Relaxed point defects in SrBaScAlPo5 (Cmc21)

Each is one defect in a periodic cell, named by the atoms that it adds and removes. Nearby atoms may have rearranged, and its site needn't be the most stable one. Unless it was free, the lattice is the bulk crystal's, which may come from another functional.

One interstitial H atom (Al6Ba6HPo30Sc6Sr6, charge +1), loosely relaxed in r2SCAN+rVV10:
55
Lattice="-6.6898 -10.137 0 6.6898 -10.137 0 0 0 14.1166" pbc="T T T"
Po 0.033 -14.098 0.342
Po -2.183 -3.954 0.331
Po 2.25 -3.952 0.317
Sc -2.217 -14.197 2.313
Sc 2.28 -14.197 2.314
Po -2.2 -10.995 2.297
Po 2.264 -10.99 2.302
Sc 0.038 -4.062 2.309
Po 0.033 -0.852 2.294
Po -4.418 -7.009 2.461
Po 0.021 -7.01 2.46
Po 4.474 -7.009 2.464
Al -4.439 -11.479 3.864
Al 0.026 -11.49 3.856
Al 4.5 -11.475 3.862
Po 0.033 -14.163 4.471
Po -2.181 -4.007 4.482
Po 2.246 -4.008 4.49
Ba 0.034 -17.952 5.051
Ba -2.178 -7.784 5.1
Ba 2.221 -7.792 5.087
Po 4.488 -10.281 6.246
Po -4.425 -10.295 6.252
Po 0.019 -10.312 6.253
Sr -2.218 -12.84 6.858
Sr 2.284 -12.815 6.864
Sr 0.027 -2.669 7.087
Po -2.179 -16.243 7.396
Po 2.225 -16.244 7.402
Po 0.029 -6.107 7.403
Po -2.198 -9.216 9.342
Po 2.255 -9.217 9.349
Po 0.026 -19.489 9.368
Sc 0.012 -16.434 9.379
Sc -2.213 -6.013 9.382
Sc 2.267 -6.036 9.379
Po 0.109 -13.366 9.524
Po -4.285 -13.192 9.517
Po 4.351 -13.182 9.525
H -1.693 -12.99 9.496
Al -4.42 -8.752 10.927
Al 4.475 -8.751 10.931
Al 0.025 -8.689 10.905
Po -2.187 -16.216 11.542
Po 2.226 -16.218 11.545
Po 0.031 -6.028 11.553
Ba 0.033 -2.274 12.098
Ba -2.206 -12.37 12.284
Ba 2.295 -12.333 12.32
Po -4.453 -9.901 13.325
Po 0.018 -9.858 13.302
Po 4.513 -9.885 13.337
Sr 0.03 -17.503 14.111
Sr -2.203 -7.36 14.092
Sr 2.251 -7.362 14.098
